Relaxed surfaces of TiVO4 (Cmmm)

Miller indices refer to the conventional cell with roughly a = 6.5 Å, b = 6.4 Å, c = 2.9 Å. A slab's termination, or an adsorbate's site, needn't be the most stable one. Unless it was free, the lattice is the bulk crystal's, which may come from another functional.

A (100) slab (32 O, 8 Ti and 8 V atoms), relaxed in r2SCAN:
48
Lattice="2.9687 0 0 0 12.8181 0 0 0 26.8084" pbc="T T F"
O 1.484 3.205 7.146
O 1.484 9.614 7.146
Ti 0 3.205 8.18
Ti 0 9.614 8.18
O 0 1.197 8.383
O 0 5.214 8.38
O 0 7.606 8.383
O 0 11.623 8.38
V 1.484 0 8.795
V 1.484 6.409 8.795
O 1.484 3.206 9.728
O 1.484 9.615 9.728
O 1.484 0 10.505
O 1.484 6.409 10.505
V 1.484 3.205 11.452
V 1.484 9.614 11.453
O 0 1.954 11.732
O 0 4.455 11.734
O 0 8.363 11.732
O 0 10.864 11.734
Ti 0 0 11.996
Ti 0 6.409 11.996
O 1.484 0.001 13.097
O 1.484 6.41 13.097
O 1.484 3.204 13.711
O 1.484 9.613 13.711
Ti 0 3.205 14.812
Ti 0 9.614 14.812
O 0 1.251 15.076
O 0 5.158 15.075
O 0 7.66 15.076
O 0 11.567 15.075
V 1.484 0 15.356
V 1.484 6.409 15.356
O 1.484 3.205 16.303
O 1.484 9.614 16.303
O 1.484 6.407 17.08
O 1.484 12.816 17.08
V 1.484 3.204 18.013
V 1.484 9.613 18.013
O 0 2.008 18.426
O 0 4.399 18.428
O 0 8.417 18.426
O 0 10.808 18.428
Ti 0 -0.001 18.629
Ti 0 6.408 18.629
O 1.484 -0.001 19.663
O 1.484 6.409 19.663

A (010) slab (32 O, 8 Ti and 8 V atoms), relaxed in r2SCAN:
48
Lattice="2.9687 0 0 0 12.7343 0 0 0 26.8174" pbc="T T F"
O 0.014 3.175 7.26
O 0.005 9.542 7.26
V 1.659 3.174 8.289
V 1.329 9.541 8.289
O 1.489 1.203 8.414
O 1.49 5.14 8.42
O 1.499 7.57 8.414
O 1.498 11.507 8.419
Ti 0.011 6.357 8.777
Ti 0.008 12.724 8.777
O 2.952 3.161 9.76
O 0.036 9.529 9.76
O 0.011 6.348 10.567
O 0.008 12.715 10.567
Ti 0.012 3.034 11.583
Ti 0.007 9.402 11.583
O 1.492 1.872 11.742
O 1.496 8.239 11.742
O 1.49 4.435 11.756
O 1.497 10.803 11.757
V 1.495 6.202 11.923
V 1.493 12.569 11.923
O 0.013 6.363 13.08
O 0.006 12.731 13.08
O 0.006 3.178 13.686
O 0.013 9.546 13.686
V 1.493 3.34 14.844
V 1.495 9.707 14.844
O 1.492 1.303 15.024
O 1.497 5.106 15.01
O 1.496 7.67 15.024
O 1.49 11.474 15.01
Ti 0.012 0.14 15.183
Ti 0.007 6.507 15.183
O 0.008 3.194 16.199
O 0.011 9.561 16.199
O 2.952 0.013 17.006
O 0.036 6.38 17.006
Ti 0.008 3.185 17.989
Ti 0.011 9.552 17.989
O 1.498 4.402 18.347
O 1.49 10.769 18.347
O 1.489 1.972 18.353
O 1.499 8.339 18.353
V 1.659 0.001 18.478
V 1.329 6.368 18.477
O 0.014 0 19.506
O 0.005 6.367 19.506

A (011) slab (64 O, 16 Ti and 16 V atoms), relaxed in r2SCAN:
96
Lattice="9.5095 0 0 0.9831 9.4585 0 0 0 25.7694" pbc="T T F"
O 2.096 1.92 7.394
O 7.342 6.649 7.395
O 4.784 1.965 8.074
O 2.414 4.618 8.093
O 10.031 6.695 8.074
O 7.66 9.348 8.093
V 3.252 3.075 8.236
V 8.499 7.805 8.237
Ti 1.001 0.922 8.51
Ti 6.247 5.651 8.51
O 7.602 2.596 8.774
O 3.339 7.325 8.774
O 4.881 4.434 8.859
O 10.127 9.163 8.859
Ti 5.961 1.254 9.171
Ti 1.698 5.983 9.171
O 2.281 0.352 9.628
O 0.565 2.252 9.641
O 7.527 5.081 9.628
O 5.811 6.981 9.642
V 8.623 3.51 9.747
V 4.36 8.239 9.747
O 3.164 2.863 10.038
O 8.41 7.593 10.038
O 4.801 0.069 10.225
O 0.538 4.798 10.224
O 7.472 0.711 10.822
O 5.714 2.603 10.772
V 4.434 4.148 10.763
O 3.209 5.441 10.822
O 1.45 7.332 10.772
V 9.68 8.877 10.763
Ti 1.877 1.716 11.113
Ti 7.123 6.445 11.113
O 8.347 3.263 11.453
O 4.084 7.993 11.453
O 0.556 0.47 11.702
O 5.802 5.199 11.702
Ti 6.819 1.994 12.098
Ti 2.555 6.723 12.098
V 9.712 4.448 12.184
V 5.449 9.178 12.184
O 3.213 1.18 12.27
O 1.49 3.079 12.275
O 8.459 5.909 12.27
O 6.737 7.808 12.275
O 4.12 3.69 12.681
O 9.366 8.419 12.681
O 5.732 0.905 13.088
O 1.469 5.634 13.088
O 8.362 1.516 13.494
O 6.639 3.415 13.499
O 4.098 6.245 13.495
O 2.376 8.144 13.499
V 0.14 0.147 13.585
V 5.386 4.876 13.586
Ti 3.033 2.601 13.671
Ti 8.279 7.33 13.671
O 9.296 4.125 14.067
O 5.033 8.854 14.067
O 1.505 1.331 14.317
O 6.751 6.061 14.317
Ti 7.975 2.879 14.656
Ti 3.712 7.609 14.656
O 2.38 3.884 14.947
O 7.626 8.613 14.947
V 5.418 0.447 15.007
O 4.138 1.992 14.997
V 1.155 5.176 15.007
O 9.385 6.721 14.997
O 5.051 4.526 15.545
O 10.297 9.255 15.545
O 6.688 1.731 15.732
O 2.425 6.461 15.732
V 1.229 1.085 16.022
V 6.475 5.814 16.022
O 9.287 2.343 16.128
O 7.571 4.243 16.141
O 5.024 7.072 16.128
O 3.308 8.972 16.141
Ti 3.891 3.341 16.598
Ti 9.137 8.07 16.598
O 4.971 0.161 16.91
O 0.708 4.89 16.91
O 2.249 1.999 16.995
O 7.496 6.728 16.995
Ti 8.851 3.673 17.26
Ti 4.588 8.402 17.26
V 6.599 1.519 17.533
V 2.336 6.249 17.533
O 5.067 2.629 17.695
O 3.175 4.706 17.677
O 0.804 7.359 17.695
O 8.421 9.435 17.677
O 7.756 2.675 18.375
O 3.493 7.404 18.375

A (111) slab (40 O, 10 Ti and 10 V atoms), relaxed in r2SCAN:
60
Lattice="5.4053 0 0 0.0495 9.0341 0 0 0 26.135" pbc="T T F"
O 2.417 3.149 7.409
O 5.207 3.431 7.399
O 2.442 7.666 7.409
O 5.232 7.948 7.399
V 1.115 2.489 8.218
Ti 3.882 4.42 8.222
V 1.14 7.006 8.218
Ti 3.907 8.937 8.222
O 2.17 0.915 8.791
O 4.922 1.312 8.778
O 2.195 5.432 8.791
O 4.947 5.829 8.779
O 1.059 3.182 9.791
O 3.728 3.641 9.83
O 1.084 7.699 9.791
O 3.752 8.158 9.831
Ti 2.159 0.182 10.602
V 4.867 2.256 10.566
Ti 2.184 4.699 10.602
V 4.892 6.773 10.565
O 0.589 0.9 11.322
O 3.298 1.401 11.349
O 0.613 5.417 11.322
O 3.323 5.918 11.349
O 4.797 3.152 12.298
O 2.116 3.637 12.306
O 4.822 7.669 12.298
O 2.141 8.154 12.306
Ti 0.514 0.027 13.068
V 3.229 2.285 13.068
Ti 0.539 4.544 13.068
V 3.254 6.802 13.068
O 4.342 0.934 13.829
O 1.661 1.419 13.837
O 4.366 5.451 13.829
O 1.685 5.936 13.837
O 3.159 3.17 14.786
O 0.464 3.671 14.813
O 3.184 7.686 14.786
O 0.489 8.188 14.813
Ti 4.298 4.389 15.533
Ti 4.323 8.906 15.533
V 1.591 2.315 15.57
V 1.615 6.832 15.57
O 2.73 0.93 16.305
O 5.399 1.389 16.345
O 2.755 5.447 16.304
O 5.423 5.906 16.344
O 4.288 3.656 17.344
O 4.313 8.173 17.344
O 1.536 3.259 17.357
O 1.561 7.776 17.356
Ti 2.576 0.151 17.913
V 5.343 2.082 17.917
Ti 2.601 4.668 17.913
V 5.368 6.599 17.917
O 1.251 1.14 18.736
O 4.041 1.421 18.726
O 1.276 5.657 18.736
O 4.066 5.938 18.726

A (101) slab (64 O, 16 Ti and 16 V atoms), relaxed in r2SCAN:
96
Lattice="9.5095 0 0 -0.8705 9.4695 0 0 0 25.7269" pbc="T T F"
O 9.245 0.418 7.285
O 4.055 5.152 7.285
O 6.823 2.614 7.962
O 1.633 7.348 7.956
O 4.222 2.408 8.105
Ti 5.361 4.09 8.123
O 8.541 7.144 8.108
Ti 0.171 8.825 8.122
O 2.41 0.533 8.228
V 8.076 1.439 8.203
O 6.73 5.269 8.227
V 2.885 6.174 8.201
O -0.201 4.612 8.505
O 4.119 9.346 8.506
V 3.888 1.102 9.065
V 8.207 5.836 9.066
O 7.508 0.201 9.436
O 2.317 4.938 9.436
O 9.212 2.065 9.5
O 4.021 6.8 9.499
Ti 0.934 3.593 9.623
Ti 5.254 8.325 9.623
O 4.968 4.197 9.902
O -0.222 8.93 9.902
O 2.282 2.355 10.189
O 6.601 7.087 10.191
O 4.877 1.587 10.602
O -0.313 6.321 10.603
O 7.516 4.355 10.747
O 2.325 9.09 10.749
V 8.71 0.789 10.984
Ti 6.137 3.153 10.987
V 3.52 5.525 10.985
Ti 0.946 7.887 10.989
O 0.66 3.833 11.388
O 4.979 8.567 11.388
O 7.451 1.805 11.655
O 2.261 6.54 11.656
Ti 2.027 2.555 11.979
Ti 6.346 7.29 11.981
V 4.459 0.221 12.096
V 8.779 4.955 12.096
O 0.617 1.187 12.157
O 3.281 4.047 12.163
O 4.936 5.923 12.158
O 7.601 8.781 12.164
O 5.768 3.396 12.748
O 0.577 8.13 12.75
O 3.215 1.424 12.977
O 7.533 6.158 12.979
O 5.7 0.773 13.563
O 8.365 3.631 13.569
V 4.522 4.599 13.631
O 0.51 5.507 13.563
O 3.175 8.367 13.57
V -0.668 9.333 13.631
Ti 6.955 2.265 13.746
Ti 1.764 7 13.748
O 1.53 3.014 14.07
O 5.85 7.749 14.072
O 8.322 0.987 14.339
O 3.131 5.721 14.338
Ti 2.845 1.667 14.738
V 0.271 4.03 14.742
Ti 7.164 6.402 14.74
V 4.591 8.766 14.742
O 1.466 0.464 14.978
O 5.785 5.199 14.98
O 4.105 3.233 15.124
O 8.424 7.967 15.125
O 6.7 2.467 15.536
O 1.51 7.2 15.538
O 4.013 0.624 15.825
O 8.333 5.358 15.825
Ti 8.047 1.229 16.104
Ti 2.857 5.961 16.104
O -0.23 2.754 16.228
O 4.088 7.489 16.227
O 1.474 4.616 16.291
O 5.793 9.353 16.291
V 5.094 3.718 16.66
V -0.097 8.452 16.662
O 9.182 0.208 17.221
O 3.993 4.942 17.222
V 0.906 3.38 17.526
O 6.571 4.285 17.5
V 5.225 8.115 17.524
O 1.381 9.021 17.499
Ti 3.621 0.73 17.605
O 4.76 2.41 17.619
Ti 7.94 5.464 17.604
O -0.431 7.146 17.622
O 2.159 2.206 17.771
O 6.478 6.94 17.765
O -0.264 4.402 18.442
O 4.056 9.136 18.442

A (112) slab (32 O, 8 Ti and 8 V atoms), relaxed in r2SCAN with the first 18 atoms held:
48
Lattice="4.5171 0 0 0.0593 9.5093 0 0 0 26.1276" pbc="T T F"
O 0.931 2.039 11.014
Ti 0.059 7.656 11.297
O 3.645 3.763 11.58
O 1.444 8.963 11.727
V 2.303 5.047 12.002
O 3.162 1.13 12.278
O 0.961 6.33 12.424
Ti 0.03 2.438 12.707
O 3.675 8.054 12.991
O 1.415 3.745 13.137
V 2.333 9.338 13.412
O 3.191 5.422 13.688
O 0.931 1.112 13.834
Ti 0.059 6.729 14.118
O 3.645 2.836 14.401
O 1.444 8.036 14.547
V 2.303 4.12 14.823
O 3.162 0.204 15.098
O 3.445 0.507 7.384
O 3.041 7.279 8.028
V 2.272 1.492 8.214
O 1.108 2.833 8.154
Ti 4.266 8.526 8.554
O 3.528 4.659 8.805
O 1.278 0.25 8.923
V 2.51 5.993 9.199
O 0.823 7.242 9.525
O 3.242 2.008 9.584
Ti 0.177 3.451 9.731
O 3.615 8.932 10.18
O 1.377 4.71 10.287
V 2.206 0.772 10.682
O 3.136 6.386 10.871
O 0.914 5.37 15.265
Ti 4.422 1.434 15.395
O 3.684 7.072 15.845
O 1.343 2.814 16
V 2.282 8.258 16.419
O 0.925 0.263 16.628
O 3.169 4.498 16.659
Ti 0.072 5.675 16.825
O 3.622 1.995 17.209
O 1.352 7.184 17.289
V 1.955 3.182 17.564
O 3.324 8.914 17.962
Ti 4.479 0.69 18.076
O 1.007 4.558 18.069
O 1.442 2.001 18.701

A (221) slab (48 O, 12 Ti and 12 V atoms), relaxed in r2SCAN:
72
Lattice="7.4603 0 0 0.0359 9.0341 0 0 0 25.8381" pbc="T T F"
O 6.595 7.969 7.218
O 3.568 0.634 7.51
Ti 5.281 0.076 7.884
O 1.453 3.461 8.083
O 1.772 7.692 8.215
O 6.046 1.637 8.423
V 0.152 7.097 8.452
O 5.871 5.917 8.712
V 0.305 2.413 8.759
Ti 2.743 0.049 9.046
O 4.198 3.602 9.006
O 4.474 8.195 9.222
O 1.043 0.974 9.445
Ti 2.568 4.509 9.446
O 0.944 5.567 9.527
O 6.96 7.823 9.949
V 5.061 2.566 10.043
O 6.863 3.323 10.036
V 5.294 6.648 10.074
O 3.531 5.892 10.333
O 3.511 1.418 10.355
O 1.987 3.645 10.868
O 2.115 8.146 10.882
Ti 0.297 4.761 11.122
Ti 0.33 0.129 11.222
O 6.125 0.948 11.288
O 6.086 5.487 11.378
O 4.585 3.207 11.734
O 4.634 7.684 11.821
V 2.877 6.944 11.877
V 3.018 2.147 12.067
O 1.224 1.432 12.222
O 1.232 5.923 12.268
O 7.19 3.644 12.748
O 7.25 8.179 12.7
Ti 5.549 8.98 12.797
Ti 5.445 4.646 13.041
O 3.768 0.948 13.09
O 3.744 5.447 13.138
O 2.273 3.16 13.617
O 2.301 7.704 13.57
V 0.479 2.446 13.771
O 6.359 5.942 14.017
V 0.657 6.682 13.961
O 6.373 1.385 14.105
O 4.833 3.644 14.55
O 4.908 8.139 14.46
Ti 3.167 4.463 14.616
Ti 3.237 8.865 14.717
O 1.511 0.948 14.97
O 1.418 5.48 14.956
O 7.447 3.174 15.483
O 7.463 7.735 15.505
O 4.095 1.269 15.802
V 5.898 2.026 15.795
V 5.7 6.979 15.764
O 4.034 5.803 15.889
O 2.589 8.059 16.311
Ti 0.93 0.083 16.392
O 2.455 3.618 16.393
O 6.519 5.431 16.616
O 6.76 0.99 16.832
Ti 0.755 4.543 16.792
V 3.193 2.179 17.079
O 5.123 7.709 17.126
O 4.912 2.955 17.416
V 3.382 6.529 17.387
O 1.761 5.934 17.623
O 2.045 1.131 17.755
Ti 5.677 4.516 17.954
O 7.39 3.958 18.328
O 4.399 5.657 18.62
